Relaxed crystal structures

MgCdZnO3 (P4/nmm), relaxed in r2SCAN:
{"group": "P4/nmm", "origin": 2, "cell": {"a": 3.151, "c": 13.189}, "sites": [["Mg", "2c", 0.25, 0.25, 0.0796], ["Cd", "2c", 0.25, 0.25, 0.7493], ["Zn", "2c", 0.25, 0.25, 0.4206], ["O", "2c", 0.25, 0.25, 0.2487], ["O", "2c", 0.25, 0.25, 0.575], ["O", "2c", 0.25, 0.25, 0.9246]]}

MgCdZnO3 (P3m1), relaxed in r2SCAN:
{"group": "P3m1", "cell": {"a": 3.096, "c": 7.701}, "sites": [["Cd", "1a", 0, 0, 0], ["O", "1b", "1/3", "2/3", 0.1935], ["Mg", "1c", "2/3", "1/3", 0.3431], ["O", "1a", 0, 0, 0.4949], ["Zn", "1b", "1/3", "2/3", 0.6543], ["O", "1c", "2/3", "1/3", 0.8074]]}

MgCdZnO3 (Cc), relaxed in r2SCAN:
{"group": "Cc", "cell": {"a": 10.149, "b": 5.84, "c": 5.302, "beta": 90.1}, "sites": [["Cd", "4a", 0, 0.1766, 0], ["Mg", "4a", 0.3286, 0.165, 0.0102], ["Zn", "4a", 0.6704, 0.1644, 0.0069], ["O", "4a", -0.0012, 0.1944, 0.423], ["O", "4a", 0.3182, 0.1495, 0.3805], ["O", "4a", 0.6816, 0.1519, 0.3805]]}

MgCdZnO3 (Pm), relaxed in r2SCAN:
{"group": "Pm", "cell": {"a": 5.529, "b": 3.112, "c": 8.281, "beta": 106.56}, "sites": [["O", "1a", 0.011, 0, 0.032], ["O", "1b", 0.4904, 0.5, 0.0398], ["Zn", "1a", 0.4053, 0, 0.1626], ["Zn", "1a", -0.0296, 0, 0.2517], ["O", "1a", 0.3823, 0, 0.3867], ["O", "1b", 0.9065, 0.5, 0.384], ["Mg", "1a", 0.7743, 0, 0.5245], ["Mg", "1b", 0.2949, 0.5, 0.5283], ["O", "1a", 0.1905, 0, 0.6735], ["O", "1b", 0.6836, 0.5, 0.6702], ["Cd", "1a", 0.6033, 0, 0.8615], ["Cd", "1b", 0.0898, 0.5, 0.8504]]}

MgCdZnO3 (P3m1), relaxed in r2SCAN:
{"group": "P3m1", "cell": {"a": 3.279, "c": 94.945}, "sites": [["O", "1a", 0, 0, 0], ["Cd", "1c", "2/3", "1/3", 0.0118], ["O", "1b", "1/3", "2/3", 0.0272], ["Cd", "1a", 0, 0, 0.0411], ["O", "1c", "2/3", "1/3", 0.0561], ["Cd", "1b", "1/3", "2/3", 0.0702], ["O", "1a", 0, 0, 0.0851], ["Cd", "1c", "2/3", "1/3", 0.0993], ["O", "1b", "1/3", "2/3", 0.1142], ["Cd", "1a", 0, 0, 0.1283], ["O", "1c", "2/3", "1/3", 0.1432], ["Cd", "1b", "1/3", "2/3", 0.1574], ["O", "1a", 0, 0, 0.1723], ["Cd", "1c", "2/3", "1/3", 0.1864], ["O", "1b", "1/3", "2/3", 0.2015], ["Cd", "1a", 0, 0, 0.2155], ["O", "1c", "2/3", "1/3", 0.2306], ["Cd", "1b", "1/3", "2/3", 0.2445], ["O", "1a", 0, 0, 0.2599], ["Cd", "1c", "2/3", "1/3", 0.2736], ["O", "1b", "1/3", "2/3", 0.2893], ["Cd", "1a", 0, 0, 0.3027], ["O", "1c", "2/3", "1/3", 0.3191], ["Cd", "1b", "1/3", "2/3", 0.3319], ["O", "1a", 0, 0, 0.3516], ["Mg", "1c", "2/3", "1/3", 0.3589], ["O", "1c", "2/3", "1/3", 0.3795], ["Zn", "1a", 0, 0, 0.3862], ["O", "1a", 0, 0, 0.4069], ["Mg", "1c", "2/3", "1/3", 0.4129], ["O", "1c", "2/3", "1/3", 0.4337], ["Zn", "1a", 0, 0, 0.4402], ["O", "1a", 0, 0, 0.461], ["Mg", "1c", "2/3", "1/3", 0.4669], ["O", "1c", "2/3", "1/3", 0.4877], ["Zn", "1a", 0, 0, 0.4942], ["O", "1a", 0, 0, 0.5149], ["Mg", "1c", "2/3", "1/3", 0.5208], ["O", "1c", "2/3", "1/3", 0.5416], ["Zn", "1a", 0, 0, 0.5481], ["O", "1a", 0, 0, 0.5688], ["Mg", "1c", "2/3", "1/3", 0.5747], ["O", "1c", "2/3", "1/3", 0.5955], ["Zn", "1a", 0, 0, 0.602], ["O", "1a", 0, 0, 0.6228], ["Mg", "1c", "2/3", "1/3", 0.6286], ["O", "1c", "2/3", "1/3", 0.6495], ["Zn", "1a", 0, 0, 0.6559], ["O", "1a", 0, 0, 0.6767], ["Mg", "1c", "2/3", "1/3", 0.6826], ["O", "1c", "2/3", "1/3", 0.7034], ["Zn", "1a", 0, 0, 0.7098], ["O", "1a", 0, 0, 0.7306], ["Mg", "1c", "2/3", "1/3", 0.7365], ["O", "1c", "2/3", "1/3", 0.7573], ["Zn", "1a", 0, 0, 0.7638], ["O", "1a", 0, 0, 0.7845], ["Mg", "1c", "2/3", "1/3", 0.7904], ["O", "1c", "2/3", "1/3", 0.8112], ["Zn", "1a", 0, 0, 0.8177], ["O", "1a", 0, 0, 0.8384], ["Mg", "1c", "2/3", "1/3", 0.8443], ["O", "1c", "2/3", "1/3", 0.8651], ["Zn", "1a", 0, 0, 0.8716], ["O", "1a", 0, 0, 0.8924], ["Mg", "1c", "2/3", "1/3", 0.8982], ["O", "1c", "2/3", "1/3", 0.919], ["Zn", "1a", 0, 0, 0.9255], ["O", "1a", 0, 0, 0.9463], ["Mg", "1c", "2/3", "1/3", 0.9521], ["O", "1c", "2/3", "1/3", 0.973], ["Zn", "1a", 0, 0, 0.9798]]}

MgCdZnO3 (P21), relaxed in r2SCAN:
{"group": "P2_1", "cell": {"a": 5.84, "b": 5.301, "c": 5.858, "beta": 119.98}, "sites": [["Cd", "2a", 0.1745, 0, -0.0014], ["Mg", "2a", 0.4924, 0.0104, 0.6589], ["Zn", "2a", 0.8337, 0.0072, 0.3418], ["O", "2a", 0.1962, 0.4229, 0.0009], ["O", "2a", 0.4716, 0.3809, 0.6354], ["O", "2a", 0.8326, 0.3809, 0.363]]}

MgCdZnO3 (Pna21), relaxed in r2SCAN:
{"group": "Pna2_1", "cell": {"a": 5.781, "b": 10.12, "c": 5.382}, "sites": [["Cd", "4a", 0.166, 0.3386, 0], ["Mg", "4a", 0.1635, -0.006, 0.0035], ["Zn", "4a", 0.1764, 0.6679, 0.0016], ["O", "4a", 0.1587, 0.3339, 0.4137], ["O", "4a", 0.1514, 0.0157, 0.3667], ["O", "4a", 0.1904, 0.6519, 0.3672]]}

MgCdZnO3 (P61), relaxed in r2SCAN:
{"group": "P6_1", "cell": {"a": 6.067, "c": 14.336}, "sites": [["Cd", "6a", 0.3455, -0.0103, 0], ["Mg", "6a", -0.0127, 0.3136, 0.0077], ["Zn", "6a", 0.6643, 0.6701, -0.0116], ["O", "6a", 0.6869, -0.0216, 0.0334], ["O", "6a", 0.3362, 0.3504, 0.0046], ["O", "6a", -0.0324, 0.6362, 0.0119]]}

MgCdZnO3 (Cm), relaxed in r2SCAN:
{"group": "Cm", "cell": {"a": 10.879, "b": 6.215, "c": 7.619, "beta": 90.17}, "sites": [["Cd", "4b", 0.25, 0.2528, 0], ["Mg", "4b", 0.9204, 0.2488, 0.3311], ["Zn", "4b", 0.0804, 0.2517, 0.6625], ["Mg", "2a", -0.0004, 0, -0.0048], ["Zn", "2a", 0.6678, 0, 0.3367], ["Cd", "2a", 0.3345, 0, 0.6654], ["Zn", "2a", 0.501, 0, -0.0011], ["Cd", "2a", 0.1672, 0, 0.3358], ["Mg", "2a", 0.8347, 0, 0.6589], ["O", "4b", 0.2565, 0.2701, 0.4936], ["O", "4b", 0.9243, 0.2366, 0.8307], ["O", "4b", 0.0739, 0.2565, 0.1608], ["O", "2a", -0.0064, 0, 0.5026], ["O", "2a", 0.6609, 0, 0.8091], ["O", "2a", 0.3489, 0, 0.175], ["O", "2a", 0.5072, 0, 0.4863], ["O", "2a", 0.1518, 0, 0.8218], ["O", "2a", 0.8468, 0, 0.1774]]}

MgCdZnO3 (P61), relaxed in r2SCAN:
{"group": "P6_1", "cell": {"a": 5.854, "c": 15.894}, "sites": [["Cd", "6a", 0.3321, -0.0029, 0], ["Mg", "6a", -0.011, 0.3304, 0.0099], ["Zn", "6a", 0.6643, 0.6738, 0.0036], ["O", "6a", 0.3316, -0.0342, 0.1379], ["O", "6a", -0.0376, 0.3235, 0.1357], ["O", "6a", 0.6895, 0.6959, 0.129]]}

MgCdZnO3 (P21/m), relaxed in r2SCAN:
{"group": "P2_1/m", "cell": {"a": 6.238, "b": 4.51, "c": 6.189, "beta": 120.24}, "sites": [["Cd", "2e", 0.1681, 0.25, -0.0045], ["Mg", "2e", 0.4894, 0.25, 0.6589], ["Zn", "2e", 0.8314, 0.25, 0.3428], ["O", "2e", 0.199, 0.75, 0.0011], ["O", "2e", 0.4759, 0.75, 0.6409], ["O", "2e", 0.8351, 0.75, 0.3626]]}

MgCdZnO3 (Cmc21), relaxed in r2SCAN:
{"group": "Cmc2_1", "cell": {"a": 3.307, "b": 72.329, "c": 4.967}, "sites": [["Mg", "4a", 0, 0.0133, 0], ["Mg", "4a", 0, 0.1448, 0.4955], ["Mg", "4a", 0, 0.3951, 0.9984], ["Mg", "4a", 0, 0.4474, 0.4982], ["Cd", "4a", 0, 0.1727, 0.9755], ["Cd", "4a", 0, 0.2167, 0.9595], ["Cd", "4a", 0, 0.2616, 0.9583], ["Cd", "4a", 0, 0.3071, 0.9642], ["Zn", "4a", 0, 0.0657, 0.5002], ["Zn", "4a", 0, 0.0915, 1.001], ["Zn", "4a", 0, 0.3694, 0.5052], ["Zn", "4a", 0, 0.4737, 0.0026], ["O", "4a", 0, 0.013, 0.3988], ["O", "4a", 0, 0.0653, 0.8991], ["O", "4a", 0, 0.092, 0.3997], ["O", "4a", 0, 0.1433, 0.8966], ["O", "4a", 0, 0.1717, 0.4388], ["O", "4a", 0, 0.2161, 0.4555], ["O", "4a", 0, 0.2612, 0.4567], ["O", "4a", 0, 0.3062, 0.4505], ["O", "4a", 0, 0.3687, 0.9022], ["O", "4a", 0, 0.3955, 0.3963], ["O", "4a", 0, 0.4474, 0.8965], ["O", "4a", 0, 0.4737, 0.4021]]}
